Relaxed structures from a DFT study of N on O's site in amorphous In-Ga-Zn oxide (In:Ga:Zn = 1:3:2)

They can include metastable forms and reference structures, such as a clean host or a free molecule. Learned potentials proposed many of the starting structures, and made any amorphous part.

A periodic cell (Ga36In12NO95Zn24, charge +1), relaxed in r2SCAN:
168
Lattice="12.9185 0 0 0 12.9185 0 0 0 12.9185" pbc="T T T"
O 2.439 2.269 0.026
Ga 10.318 4.751 0.398
O 2.087 5.176 0.362
Zn 4.769 8.814 0.483
Zn 6.38 1.317 0.648
O 4.659 10.884 0.646
Ga 11.252 1.483 0.739
O 6.667 3.137 0.652
O 7.011 12.358 0.667
O 10.607 12.484 0.656
Zn 7.402 6.295 0.785
O 1.315 7.912 0.9
In 2.595 11.289 1.118
O 11.474 8.05 1.247
O 0.519 10.768 1.156
In 8.831 11.673 1.176
N 11.198 3.362 1.398
O 5.455 5.566 1.391
O 9.136 5.625 1.434
O 8.592 9.612 1.363
O 12.724 0.726 1.557
Ga 12.11 11.918 1.612
Zn 1.57 1.6 1.708
O 10.082 2.391 1.943
Ga 5.599 12.045 1.909
Ga 5.629 3.885 2.018
Ga 0.027 7.321 2.083
O 2.704 0.11 2.274
Zn 10.291 9.104 2.336
In 2.278 4.773 2.41
O 7.249 7.296 2.413
O 4.763 8.396 2.361
O 5.904 0.881 2.576
O 1.051 3.15 2.736
O 3.967 3.36 2.693
O 0.147 5.632 2.739
Ga 5.307 6.712 2.838
Zn 6.873 9.109 2.772
Ga 12.3 3.925 2.868
O 2.584 10.194 2.924
O 11.361 10.758 2.917
Zn 8.93 6.478 3.171
Zn 2.844 8.225 3.221
O 5.935 10.795 3.184
O 8.65 11.847 3.259
O 3.289 6.278 3.394
Zn 0.625 10.231 3.45
O 6.713 3.68 3.511
O 0.609 8.3 3.546
Ga 6.735 1.845 3.934
O 9.928 8.032 3.859
Zn 10.082 2.017 3.958
Ga 10.227 11.661 4.136
Ga 2.434 12.702 4.08
Zn 4.197 10.32 4.159
O 11.204 3.603 4.32
O 11.09 0.309 4.438
Ga 3.764 2.63 4.391
O 5.89 6.309 4.539
Zn 7.285 11.252 4.54
O 0.774 11.923 4.46
O 8.347 1.624 4.718
O 2.37 1.474 4.801
O 8.807 5.348 4.789
O 7.342 9.207 4.847
O 3.902 12.027 4.883
Ga 7.015 4.898 4.98
O 3.887 8.645 5.02
Zn 12.898 7.367 5.085
O 5.346 1.922 5.194
Ga 9.126 8.847 5.269
Zn 3.27 5.735 5.354
Ga 10.447 4.824 5.512
Ga 12.548 12.899 5.526
O 3.09 3.863 5.574
O 9.803 10.596 5.58
In 5.764 8.061 5.885
O 11.651 6.155 5.993
O 1.532 6.608 6.109
O 6.768 12.249 6.064
Zn 4.806 0.126 6.171
O 12.556 8.899 6.317
Zn 8.053 0.824 6.476
O 12.782 1.465 6.514
O 6.311 4.288 6.534
In 1.855 2.446 6.665
O 4.215 6.674 6.794
In 2.74 8.159 6.818
O 9.417 8.065 6.878
O 2.286 10.207 6.974
O 9.8 0.329 7.112
Ga 5.489 2.751 7.129
O 10.29 3.885 7.099
Zn 0.332 5.546 7.239
O 6.93 6.955 7.213
O 12.434 11.737 7.182
O 3.92 1.621 7.287
Ga 0.511 10.14 7.326
O 5.504 9.661 7.364
In 10.869 1.998 7.631
Ga 6.436 11.231 7.601
In 10.114 11.259 7.595
In 11.358 7.856 7.665
O 6.881 1.674 7.831
O 0.733 3.802 7.789
In 5.499 5.741 8.103
O 4.888 12.229 8.124
Ga 8.263 7.604 8.231
O 8.082 11.068 8.381
Zn 0.353 0.074 8.471
O 4.873 3.827 8.622
Zn 10.573 5.071 8.628
In 3.844 10.386 8.582
O 1.704 1.451 8.677
O 10.669 9.56 8.676
Ga 3.453 0.619 8.808
O 12.206 6.328 8.761
O 3.05 8.446 8.948
O 9.169 6.239 9.13
O 0.317 9.385 9.075
O 12.083 1.458 9.268
Ga 0.426 2.909 9.385
O 2.578 11.924 9.367
Ga 7.573 1.598 9.533
O 9.334 2.106 9.46
O 7.719 8.416 9.802
O 11.553 3.96 9.915
O 5.423 6.807 9.928
O 10.289 11.71 9.988
Ga 1.62 8.466 10.067
Ga 11.713 10.174 10.069
Ga 8.479 11.497 10.136
Ga 4.875 3.137 10.284
O 5.233 10.234 10.339
O 3.927 1.546 10.357
Ga 5.96 8.517 10.388
O 12.802 11.765 10.36
O 7.304 12.912 10.437
Zn 12.721 5.535 10.643
Zn 11.387 0.187 10.704
O 6.691 2.832 10.671
Ga 10.335 2.901 10.77
O 1.125 3.92 10.75
Zn 8.269 6.629 10.758
Ga 1.628 11.456 10.861
O 1.179 6.957 11.017
O 4.153 4.249 11.524
O 1.82 9.735 11.46
O 11.73 9.119 11.612
Zn 5.009 6.031 11.701
In 5.94 11.67 11.739
O 8.059 10.74 11.76
O 11.116 1.642 11.858
O 7.028 5.61 11.907
Ga 7.43 3.828 12.047
O 9.274 3.841 11.985
Ga 2.397 3.86 12.038
Ga 3.353 0.978 12.06
O 9.169 7.657 12.178
O 11.453 5.849 12.256
O 6.387 8.483 12.299
O 2.262 12.435 12.256
O 3.875 7.453 12.357
Ga 10.972 7.616 12.421
Ga 8.103 9.078 12.535
O 4.986 0.449 12.583
Ga 2.184 6.888 12.578
Zn 0.371 9.328 12.787

A periodic cell (Ga36In12NO95Zn24, charge +1), relaxed in HSE06:
168
Lattice="12.9185 0 0 0 12.9185 0 0 0 12.9185" pbc="T T T"
O 2.459 2.26 0.008
Ga 10.313 4.751 0.397
O 2.101 5.168 0.357
Zn 4.77 8.807 0.481
Zn 6.361 1.304 0.65
O 6.652 3.127 0.65
Ga 11.247 1.485 0.729
O 4.654 10.896 0.665
O 7.022 12.343 0.669
O 10.593 12.489 0.676
Zn 7.394 6.281 0.796
O 1.301 7.9 0.882
In 2.599 11.31 1.133
O 11.475 8.05 1.249
O 0.525 10.784 1.155
In 8.832 11.684 1.213
O 8.608 9.632 1.345
N 11.178 3.358 1.402
O 5.467 5.558 1.416
O 9.14 5.636 1.427
O 12.716 0.728 1.535
Ga 12.108 11.922 1.607
Zn 1.562 1.607 1.686
O 10.099 2.403 1.935
Ga 5.625 12.019 1.912
Ga 5.627 3.876 2.025
Ga 0.029 7.321 2.078
O 2.681 0.117 2.285
Zn 10.291 9.103 2.337
In 2.278 4.774 2.399
O 7.25 7.3 2.414
O 4.765 8.383 2.36
O 5.916 0.857 2.574
O 1.053 3.16 2.716
O 3.967 3.364 2.705
O 0.147 5.629 2.714
Ga 5.311 6.706 2.847
Zn 6.862 9.096 2.802
Ga 12.302 3.926 2.853
O 2.589 10.189 2.915
O 11.361 10.766 2.913
Zn 8.925 6.476 3.175
Zn 2.859 8.221 3.232
O 5.936 10.788 3.202
O 8.658 11.83 3.281
O 3.282 6.264 3.399
Zn 0.638 10.233 3.439
O 6.709 3.673 3.515
O 0.608 8.296 3.54
Ga 6.726 1.841 3.933
O 9.905 8.044 3.862
Zn 10.081 2.014 3.954
Ga 10.238 11.648 4.147
Ga 2.422 12.723 4.088
Zn 4.178 10.333 4.171
O 11.207 3.604 4.305
Ga 3.759 2.641 4.403
O 11.087 0.298 4.455
O 5.904 6.318 4.541
O 0.771 11.932 4.46
Zn 7.288 11.239 4.558
O 8.339 1.615 4.707
O 2.366 1.487 4.815
O 8.811 5.332 4.788
O 7.342 9.201 4.872
O 3.878 12.037 4.893
Ga 7.016 4.897 4.98
O 3.894 8.649 5.032
Zn 12.911 7.376 5.096
O 5.34 1.923 5.186
Ga 9.125 8.842 5.287
Zn 3.247 5.736 5.366
Ga 10.456 4.815 5.506
Ga 12.55 12.897 5.534
O 3.076 3.864 5.583
O 9.809 10.588 5.592
In 5.76 8.061 5.893
O 11.654 6.147 5.982
O 1.534 6.629 6.137
O 6.768 12.248 6.074
Zn 4.808 0.13 6.169
O 12.55 8.9 6.325
Zn 8.057 0.826 6.473
O 12.781 1.462 6.521
O 6.302 4.289 6.525
In 1.855 2.45 6.671
O 4.215 6.677 6.796
In 2.755 8.163 6.832
O 9.418 8.051 6.891
O 2.281 10.193 6.988
O 9.804 0.33 7.129
Ga 5.498 2.755 7.136
O 10.312 3.87 7.089
Zn 0.316 5.547 7.242
O 6.917 6.955 7.211
O 12.447 11.737 7.177
O 3.933 1.63 7.291
Ga 0.507 10.135 7.332
O 5.5 9.667 7.368
In 10.875 1.992 7.635
Ga 6.434 11.232 7.607
In 10.108 11.263 7.596
In 11.357 7.867 7.661
O 6.892 1.686 7.832
O 0.745 3.807 7.793
In 5.492 5.747 8.099
O 4.884 12.226 8.122
Ga 8.258 7.57 8.23
O 8.083 11.078 8.379
Zn 0.355 0.082 8.464
O 4.897 3.838 8.625
Zn 10.556 5.061 8.626
In 3.846 10.391 8.585
O 1.711 1.452 8.661
O 10.694 9.581 8.658
Ga 3.458 0.621 8.801
O 12.172 6.334 8.751
O 3.05 8.461 8.95
O 9.121 6.191 9.129
O 0.32 9.382 9.077
O 12.091 1.468 9.264
Ga 0.429 2.915 9.381
O 2.592 11.927 9.374
Ga 7.579 1.608 9.533
O 9.337 2.115 9.463
O 7.721 8.404 9.787
O 11.547 3.96 9.919
O 5.428 6.822 9.913
O 10.293 11.701 9.998
Ga 1.622 8.467 10.066
Ga 11.721 10.176 10.069
Ga 8.485 11.508 10.13
O 3.92 1.555 10.346
Ga 4.878 3.137 10.278
O 5.241 10.239 10.338
O 7.315 0.002 10.427
Ga 5.974 8.526 10.383
O 12.811 11.766 10.356
Zn 12.711 5.535 10.646
Zn 11.394 0.188 10.691
O 6.689 2.832 10.674
Ga 10.332 2.904 10.774
O 1.117 3.909 10.757
Zn 8.266 6.636 10.768
Ga 1.634 11.457 10.859
O 1.19 6.95 11.003
O 1.814 9.737 11.45
O 4.142 4.253 11.5
O 11.736 9.118 11.609
Zn 5.002 6.037 11.67
O 8.027 10.734 11.728
In 5.958 11.667 11.727
O 11.101 1.636 11.854
O 7.023 5.602 11.911
Ga 3.366 0.966 12.043
O 9.268 3.832 11.992
Ga 2.399 3.853 12.031
Ga 7.424 3.824 12.051
O 9.174 7.683 12.165
O 11.437 5.858 12.255
O 6.39 8.49 12.293
O 2.279 12.425 12.255
O 3.87 7.442 12.363
Ga 10.969 7.626 12.427
O 5.005 0.439 12.536
Ga 8.101 9.093 12.533
Ga 2.18 6.879 12.571
Zn 0.379 9.337 12.787

A periodic cell (Ga36In12NO95Zn24, net moment 1 μB), relaxed in r2SCAN:
168
Lattice="12.9185 0 0 0 12.9185 0 0 0 12.9185" pbc="T T T"
O 2.435 2.261 0.037
Ga 10.315 4.849 0.222
O 10.722 11.776 0.228
O 2.079 5.17 0.373
Zn 4.794 8.805 0.481
O 6.675 3.144 0.631
Zn 6.487 1.305 0.673
Zn 7.391 6.337 0.749
O 4.725 10.903 0.661
O 7.124 12.355 0.673
Ga 11.066 1.722 0.897
O 1.315 7.895 0.904
N 11.339 3.584 1.216
O 0.599 10.777 1.166
In 2.667 11.312 1.162
O 11.47 8.091 1.257
O 12.562 0.739 1.433
O 5.475 5.573 1.397
O 9.143 5.608 1.373
O 8.57 9.813 1.406
Ga 12.102 11.884 1.438
In 9.009 12.036 1.392
Zn 1.437 1.578 1.655
Ga 5.736 11.999 1.911
O 9.697 1.116 1.955
Ga 5.632 3.883 2.006
Ga 0.017 7.356 2.099
O 2.565 0.138 2.298
O 4.708 8.394 2.346
Zn 10.264 9.203 2.287
In 2.277 4.767 2.418
O 7.264 7.334 2.379
O 5.941 0.844 2.584
O 0.998 3.159 2.686
O 3.964 3.359 2.698
Ga 12.275 3.992 2.833
O 0.15 5.683 2.813
Ga 5.32 6.746 2.823
Zn 7.048 9.169 2.766
O 11.409 10.81 2.884
O 2.595 10.225 2.957
Zn 8.946 6.477 3.123
Zn 2.838 8.234 3.222
O 5.969 10.759 3.213
O 3.282 6.27 3.403
Zn 0.613 10.287 3.426
O 8.697 11.716 3.433
O 6.698 3.663 3.51
O 0.62 8.344 3.545
Zn 9.99 1.763 3.839
O 9.918 8.06 3.791
Ga 6.7 1.831 3.962
O 11.03 3.518 4.116
Ga 2.402 12.704 4.106
Zn 4.212 10.329 4.165
Ga 10.322 11.58 4.221
Ga 3.724 2.626 4.395
O 5.909 6.327 4.515
O 11.095 0.248 4.589
Zn 7.27 11.213 4.623
O 0.785 11.898 4.585
O 2.326 1.479 4.822
O 8.293 1.636 4.778
O 8.796 5.357 4.752
O 3.919 12.059 4.847
O 7.38 9.182 4.885
Ga 7.006 4.896 4.968
O 3.892 8.652 5.019
Zn 12.917 7.344 5.052
O 5.296 1.916 5.208
Ga 9.165 8.797 5.272
Ga 10.433 4.748 5.43
Zn 3.265 5.725 5.353
O 3.066 3.856 5.587
O 9.949 10.479 5.646
Ga 12.578 12.905 5.642
O 11.678 6.071 5.88
In 5.764 8.056 5.883
O 1.537 6.597 6.089
O 6.726 12.248 6.096
Zn 4.763 0.114 6.208
O 12.635 8.873 6.347
Zn 8.019 0.813 6.508
O 12.738 1.544 6.522
O 6.275 4.29 6.514
In 1.828 2.423 6.706
O 4.21 6.678 6.784
In 2.723 8.165 6.798
O 9.445 7.95 6.853
O 2.308 10.223 6.982
Ga 5.44 2.759 7.119
O 10.328 3.874 7.054
O 9.751 0.302 7.164
Zn 0.312 5.51 7.181
O 6.928 6.925 7.197
O 3.862 1.612 7.321
Ga 0.534 10.176 7.342
O 12.437 11.769 7.295
O 5.491 9.647 7.367
In 10.842 1.971 7.641
In 11.378 7.843 7.639
Ga 6.409 11.219 7.622
In 10.127 11.248 7.621
O 6.823 1.682 7.824
O 0.797 3.829 7.836
In 5.479 5.751 8.112
O 4.858 12.216 8.141
Ga 8.273 7.541 8.216
O 8.076 11.037 8.348
O 4.842 3.836 8.618
Zn 10.547 5.026 8.63
In 3.836 10.363 8.61
O 1.618 1.398 8.73
O 12.201 6.304 8.708
O 10.684 9.525 8.668
Zn 0.179 0.06 8.787
Ga 3.379 0.607 8.841
O 3.029 8.42 8.928
O 0.351 9.454 9.104
O 9.165 6.206 9.156
O 11.979 1.566 9.374
O 9.291 2.187 9.384
Ga 0.393 2.928 9.406
O 2.573 11.895 9.418
Ga 7.558 1.629 9.508
O 7.728 8.394 9.76
O 5.419 6.824 9.932
O 11.54 4 9.971
O 10.284 11.659 10.012
Ga 1.628 8.472 10.075
Ga 11.718 10.165 10.059
Ga 8.46 11.491 10.094
Ga 4.864 3.139 10.281
O 7.316 0.017 10.388
O 3.906 1.552 10.367
Ga 5.999 8.525 10.412
O 5.207 10.212 10.354
O 12.784 11.784 10.5
Zn 12.719 5.568 10.607
Ga 10.426 2.733 10.712
O 6.678 2.849 10.658
O 1.11 3.927 10.776
Zn 8.313 6.702 10.792
Ga 1.643 11.444 10.922
O 1.198 6.952 11.008
Zn 11.2 12.664 11.399
O 4.145 4.25 11.527
O 1.869 9.718 11.48
O 11.813 9.121 11.586
O 7.886 10.693 11.616
Zn 5.024 6.026 11.691
In 5.956 11.692 11.724
O 9.313 3.799 11.913
O 7.062 5.612 11.888
O 10.916 1.515 11.994
Ga 7.473 3.826 12.02
Ga 2.391 3.853 12.046
Ga 3.4 0.988 12.094
O 11.424 5.974 12.146
O 9.16 7.779 12.221
O 6.421 8.45 12.334
O 2.328 12.428 12.29
O 3.884 7.437 12.364
Ga 10.965 7.719 12.42
O 5.055 0.483 12.578
Ga 2.191 6.879 12.58
Ga 8.091 9.204 12.631
Zn 0.416 9.34 12.805

A periodic cell (Ga36In12NO95Zn24, net moment 1 μB), relaxed in HSE06:
168
Lattice="12.9185 0 0 0 12.9185 0 0 0 12.9185" pbc="T T T"
O 2.45 2.252 0.02
Ga 10.298 4.855 0.231
O 10.724 11.799 0.244
O 2.094 5.161 0.37
Zn 4.79 8.79 0.478
O 6.654 3.139 0.637
Zn 6.452 1.296 0.681
O 4.716 10.917 0.675
O 7.131 12.347 0.676
Zn 7.374 6.323 0.761
Ga 11.066 1.714 0.887
O 1.296 7.878 0.882
O 0.607 10.791 1.148
N 11.329 3.581 1.22
In 2.667 11.33 1.176
O 11.467 8.079 1.259
O 12.563 0.744 1.425
O 5.487 5.574 1.432
O 9.132 5.621 1.374
O 8.594 9.818 1.385
Ga 12.112 11.89 1.439
In 9.012 12.046 1.394
Zn 1.441 1.585 1.645
Ga 5.755 11.972 1.911
O 9.707 1.109 1.951
Ga 5.628 3.884 2.023
Ga 0.018 7.35 2.092
O 2.552 0.14 2.309
O 4.643 8.37 2.33
Zn 10.287 9.211 2.287
In 2.281 4.768 2.412
O 7.246 7.36 2.375
O 5.946 0.818 2.587
O 1.006 3.169 2.679
O 3.963 3.359 2.712
Ga 12.284 3.989 2.832
O 0.147 5.676 2.789
Ga 5.334 6.77 2.832
Zn 7.154 9.195 2.791
O 11.431 10.815 2.887
O 2.587 10.232 2.955
Zn 8.929 6.485 3.127
Zn 2.828 8.221 3.237
O 5.988 10.738 3.212
O 3.258 6.247 3.427
Zn 0.621 10.285 3.432
O 8.717 11.672 3.422
O 6.695 3.655 3.518
O 0.619 8.334 3.54
Zn 9.99 1.754 3.839
O 9.879 8.086 3.789
Ga 6.69 1.826 3.96
O 11.033 3.514 4.105
Zn 4.212 10.323 4.144
Ga 2.403 12.705 4.114
Ga 10.335 11.567 4.223
Ga 3.716 2.632 4.409
O 5.929 6.343 4.514
O 11.093 0.233 4.602
Zn 7.275 11.22 4.628
O 0.788 11.904 4.593
O 8.799 5.343 4.747
O 2.334 1.474 4.84
O 8.283 1.604 4.76
O 3.916 12.051 4.845
O 7.391 9.191 4.914
Ga 7.006 4.899 4.968
O 3.902 8.655 5.031
Zn 0.009 7.352 5.07
O 5.292 1.919 5.204
Ga 9.171 8.804 5.297
Ga 10.438 4.736 5.423
Zn 3.233 5.721 5.372
O 3.046 3.849 5.597
Ga 12.58 12.905 5.649
O 9.955 10.485 5.658
O 11.687 6.051 5.86
In 5.766 8.061 5.886
O 1.534 6.624 6.13
O 6.73 12.247 6.103
Zn 4.764 0.116 6.2
O 12.611 8.881 6.35
Zn 8.024 0.818 6.51
O 12.739 1.543 6.523
O 6.27 4.292 6.506
In 1.826 2.421 6.712
O 4.214 6.678 6.784
In 2.747 8.168 6.812
O 9.454 7.944 6.87
O 10.334 3.86 7.045
O 2.3 10.207 6.995
Ga 5.45 2.761 7.125
O 9.758 0.313 7.182
Zn 0.29 5.508 7.185
O 6.919 6.932 7.193
O 3.876 1.62 7.323
Ga 0.528 10.17 7.344
O 12.448 11.769 7.294
O 5.49 9.652 7.371
In 10.854 1.973 7.647
Ga 6.408 11.22 7.624
In 10.124 11.262 7.624
In 11.38 7.866 7.654
O 6.835 1.695 7.829
O 0.803 3.829 7.838
In 5.479 5.756 8.102
O 4.854 12.214 8.133
Ga 8.268 7.52 8.216
O 8.079 11.054 8.348
O 4.869 3.847 8.62
Zn 10.522 5.018 8.628
In 3.839 10.37 8.61
O 1.629 1.396 8.712
O 12.162 6.307 8.7
O 10.698 9.553 8.659
Zn 0.188 0.063 8.783
Ga 3.387 0.607 8.832
O 3.034 8.437 8.931
O 0.345 9.438 9.1
O 9.117 6.17 9.155
O 11.994 1.572 9.361
O 9.293 2.192 9.397
Ga 0.396 2.929 9.401
O 2.585 11.898 9.423
Ga 7.563 1.635 9.515
O 7.729 8.392 9.747
O 5.432 6.839 9.911
O 11.527 3.998 9.97
O 10.285 11.654 10.025
Ga 1.63 8.47 10.07
Ga 11.724 10.168 10.063
Ga 8.464 11.499 10.092
Ga 4.865 3.137 10.273
O 5.217 10.224 10.347
O 7.324 0.021 10.385
O 3.901 1.557 10.356
Ga 6.008 8.538 10.401
O 12.793 11.782 10.495
Zn 12.705 5.565 10.61
Ga 10.413 2.75 10.724
O 6.673 2.845 10.666
O 1.099 3.915 10.782
Zn 8.296 6.705 10.795
Ga 1.65 11.444 10.92
O 1.202 6.946 10.994
Zn 11.203 12.667 11.4
O 4.131 4.253 11.499
O 1.861 9.717 11.464
Zn 5.011 6.031 11.649
O 11.809 9.12 11.587
O 7.878 10.693 11.602
In 5.966 11.69 11.717
O 9.297 3.794 11.934
O 7.047 5.605 11.892
O 10.924 1.525 11.987
Ga 2.39 3.846 12.039
Ga 7.456 3.823 12.031
Ga 3.406 0.978 12.075
O 11.404 5.973 12.151
O 9.161 7.793 12.204
O 3.873 7.428 12.348
O 6.418 8.467 12.324
O 2.342 12.419 12.287
Ga 10.959 7.721 12.423
O 5.066 0.474 12.536
Ga 2.186 6.868 12.57
Ga 8.09 9.209 12.62
Zn 0.424 9.343 12.798

A periodic cell (Ga36In12NO95Zn24, charge -1), relaxed in r2SCAN:
168
Lattice="12.9185 0 0 0 12.9185 0 0 0 12.9185" pbc="T T T"
O 2.43 2.261 0.046
O 10.721 11.69 0.211
Ga 10.378 4.792 0.298
O 2.104 5.174 0.393
Zn 4.789 8.811 0.485
O 6.668 3.15 0.635
Zn 6.491 1.309 0.677
Zn 7.413 6.352 0.748
O 4.719 10.914 0.662
O 7.129 12.357 0.668
Ga 11.082 1.81 0.885
O 1.322 7.893 0.913
N 11.499 3.58 1.09
O 11.488 8.11 1.248
O 0.597 10.774 1.163
In 2.656 11.329 1.168
O 9.166 5.682 1.346
O 12.56 0.727 1.38
O 5.485 5.584 1.401
O 8.579 9.821 1.396
Ga 12.095 11.89 1.415
In 9.027 12.059 1.383
Zn 1.394 1.606 1.668
Ga 5.745 11.994 1.907
O 9.74 1.077 1.955
Ga 5.63 3.895 2.014
Ga 0.015 7.337 2.094
O 2.549 0.155 2.301
O 4.645 8.387 2.338
Zn 10.282 9.22 2.275
In 2.242 4.76 2.448
O 7.242 7.356 2.385
O 5.95 0.837 2.587
O 3.97 3.363 2.71
Ga 12.245 3.961 2.728
O 1.017 3.143 2.787
O 0.141 5.681 2.835
Ga 5.326 6.768 2.819
Zn 7.128 9.195 2.774
O 11.422 10.82 2.888
O 2.582 10.241 2.963
Zn 8.957 6.474 3.108
Zn 2.806 8.224 3.217
O 5.977 10.745 3.202
O 3.27 6.26 3.418
Zn 0.595 10.291 3.414
O 8.696 11.675 3.424
O 6.707 3.668 3.511
O 0.62 8.343 3.54
Zn 10.018 1.798 3.806
O 9.899 8.081 3.777
Ga 6.709 1.836 3.96
O 11.053 3.517 4.124
Zn 4.215 10.312 4.138
Ga 2.406 12.691 4.103
Ga 10.321 11.59 4.217
Ga 3.72 2.623 4.397
O 5.906 6.331 4.514
O 11.087 0.252 4.608
Zn 7.26 11.227 4.622
O 0.787 11.895 4.594
O 8.308 1.62 4.759
O 8.805 5.365 4.752
O 3.934 12.046 4.832
O 2.352 1.454 4.855
O 7.38 9.194 4.899
Ga 7.015 4.907 4.967
Zn 0.011 7.317 5.038
O 3.885 8.649 5.019
O 5.303 1.917 5.206
Ga 9.167 8.808 5.273
Ga 10.453 4.733 5.418
Zn 3.269 5.713 5.354
O 3.088 3.843 5.614
O 9.963 10.483 5.647
Ga 12.577 12.904 5.644
O 11.671 6.084 5.896
In 5.759 8.057 5.88
O 1.538 6.58 6.097
O 6.725 12.257 6.097
Zn 4.756 0.117 6.199
O 12.656 8.854 6.348
Zn 8.029 0.823 6.499
O 12.742 1.532 6.54
O 6.276 4.297 6.511
In 1.828 2.416 6.716
O 4.208 6.678 6.786
In 2.714 8.16 6.794
O 9.438 7.955 6.852
O 2.308 10.222 6.983
Ga 5.442 2.763 7.114
O 10.336 3.876 7.057
O 9.745 0.304 7.189
Zn 0.308 5.505 7.197
O 6.923 6.929 7.196
O 3.876 1.609 7.329
Ga 0.533 10.168 7.345
O 12.438 11.759 7.297
O 5.489 9.648 7.363
In 11.377 7.822 7.62
Ga 6.406 11.221 7.617
In 10.134 11.246 7.625
In 10.842 1.975 7.661
O 6.832 1.694 7.817
O 0.79 3.82 7.842
In 5.477 5.754 8.114
O 4.855 12.211 8.139
Ga 8.27 7.54 8.217
O 8.074 11.027 8.34
O 4.85 3.837 8.622
Zn 10.549 5.017 8.644
In 3.833 10.357 8.61
O 1.628 1.391 8.73
O 12.196 6.298 8.72
O 10.7 9.513 8.653
Zn 0.185 0.056 8.785
Ga 3.384 0.602 8.845
O 3.024 8.415 8.925
O 9.156 6.198 9.15
O 0.363 9.456 9.108
O 11.99 1.547 9.382
O 9.291 2.215 9.383
Ga 0.376 2.931 9.419
O 2.576 11.889 9.424
Ga 7.563 1.647 9.505
O 7.721 8.387 9.759
O 5.405 6.827 9.932
O 11.539 3.975 9.976
O 10.281 11.644 9.997
Ga 1.629 8.463 10.084
Ga 11.72 10.152 10.057
Ga 8.456 11.502 10.081
Ga 4.862 3.141 10.288
O 7.309 0.025 10.367
O 3.91 1.549 10.371
Ga 5.996 8.522 10.418
O 5.202 10.212 10.352
O 12.779 11.778 10.503
O 6.677 2.856 10.665
Zn 12.698 5.559 10.651
Ga 10.398 2.744 10.754
O 1.125 3.939 10.764
Zn 8.332 6.691 10.801
Ga 1.638 11.437 10.924
O 1.207 6.943 11.015
Zn 11.184 12.642 11.412
O 4.134 4.249 11.53
O 1.867 9.713 11.486
O 11.818 9.107 11.577
O 7.873 10.706 11.6
Zn 5.021 6.022 11.697
In 5.95 11.701 11.718
O 9.304 3.839 11.913
O 7.048 5.623 11.887
O 10.77 1.456 11.998
Ga 7.477 3.839 12.03
Ga 3.397 0.994 12.101
Ga 2.374 3.855 12.063
O 11.388 5.985 12.12
O 9.153 7.814 12.197
O 6.415 8.47 12.338
O 2.336 12.425 12.283
O 3.886 7.445 12.353
Ga 10.953 7.713 12.419
O 5.057 0.492 12.577
Ga 2.198 6.877 12.589
Ga 8.087 9.224 12.623
Zn 0.405 9.331 12.812
